Relaxed structures: Fe6In2SnPb3

In Fe6In2SnPb3 at 9 GPa, every In atom was replaced by Mg or Al. Each began in the structure of Fe6In2SnPb3, and the atoms and the lattice relaxed at 9 GPa within its symmetry.

Fe6In2SnPb3 (Imm2), at 9 GPa, spin-polarized, not the ground state, relaxed in HSE06:
{"group": "Imm2", "cell": {"a": 5.324, "b": 9.05, "c": 9.216}, "sites": [["Fe", "4d", 0, 0.2517, 0.5018], ["Fe", "8e", 0.2469, 0.2522, 0.7492], ["In", "4d", 0, 0.2489, 0.0002], ["Pb", "2a", 0, 0, 0.3311], ["Pb", "2a", 0, 0, 0.666], ["Pb", "2b", 0, 0.5, 0.3355], ["Sn", "2b", 0, 0.5, 0.6668]]}

Fe6Mg2SnPb3 (Imm2), at 9 GPa, spin-polarized, relaxed in r2SCAN:
{"group": "Imm2", "cell": {"a": 5.237, "b": 8.858, "c": 9.051}, "sites": [["Fe", "4d", 0, 0.2482, 0.4978], ["Fe", "8e", 0.2466, 0.248, 0.2509], ["Mg", "4d", 0, 0.2584, 0.9998], ["Pb", "2a", 0, 0, 0.6651], ["Pb", "2b", 0, 0.5, 0.3342], ["Pb", "2b", 0, 0.5, 0.6691], ["Sn", "2a", 0, 0, 0.3325]]}

Fe6Mg2SnPb3 (Imm2), at 9 GPa, spin-polarized, relaxed in PBEsol:
{"group": "Imm2", "cell": {"a": 5.152, "b": 8.653, "c": 8.926}, "sites": [["Fe", "4d", 0, 0.2521, 0.5029], ["Fe", "8e", 0.2456, 0.2521, 0.7486], ["Mg", "4d", 0, 0.2472, 0.0001], ["Pb", "2a", 0, 0, 0.3311], ["Pb", "2a", 0, 0, 0.6656], ["Pb", "2b", 0, 0.5, 0.3355], ["Sn", "2b", 0, 0.5, 0.6673]]}

Fe6Mg2SnPb3 (Imm2), at 9 GPa, spin-polarized, relaxed in HSE06:
{"group": "Imm2", "cell": {"a": 5.3, "b": 8.957, "c": 9.192}, "sites": [["Fe", "4d", 0, 0.2519, 0.5019], ["Fe", "8e", 0.2465, 0.2522, 0.7495], ["Mg", "4d", 0, 0.2091, 0.0007], ["Pb", "2a", 0, 0, 0.3333], ["Pb", "2a", 0, 0, 0.6641], ["Pb", "2b", 0, 0.5, 0.3325], ["Sn", "2b", 0, 0.5, 0.6668]]}

Fe6Al2SnPb3 (Imm2), at 9 GPa, spin-polarized, relaxed in r2SCAN:
{"group": "Imm2", "cell": {"a": 5.087, "b": 8.996, "c": 8.806}, "sites": [["Al", "4d", 0, 0.2492, 0.0001], ["Fe", "4d", 0, 0.2522, 0.5017], ["Fe", "8e", 0.2473, 0.2521, 0.7492], ["Pb", "2a", 0, 0, 0.3304], ["Pb", "2a", 0, 0, 0.6656], ["Pb", "2b", 0, 0.5, 0.3359], ["Sn", "2b", 0, 0.5, 0.6676]]}

Fe6Al2SnPb3 (Imm2), at 9 GPa, spin-polarized, relaxed in PBEsol:
{"group": "Imm2", "cell": {"a": 5.026, "b": 8.806, "c": 8.704}, "sites": [["Al", "4d", 0, 0.249, 0.0001], ["Fe", "4d", 0, 0.2524, 0.5018], ["Fe", "8e", 0.2473, 0.2522, 0.7492], ["Pb", "2a", 0, 0, 0.3306], ["Pb", "2a", 0, 0, 0.6655], ["Pb", "2b", 0, 0.5, 0.3358], ["Sn", "2b", 0, 0.5, 0.6676]]}

Fe6Al2SnPb3 (Imm2), at 9 GPa, spin-polarized, relaxed in HSE06:
{"group": "Imm2", "cell": {"a": 5.153, "b": 9.12, "c": 8.941}, "sites": [["Al", "4d", 0, 0.2491, 0.0001], ["Fe", "4d", 0, 0.2517, 0.5014], ["Fe", "8e", 0.2477, 0.252, 0.7494], ["Pb", "2a", 0, 0, 0.3306], ["Pb", "2a", 0, 0, 0.6655], ["Pb", "2b", 0, 0.5, 0.3365], ["Sn", "2b", 0, 0.5, 0.6671]]}
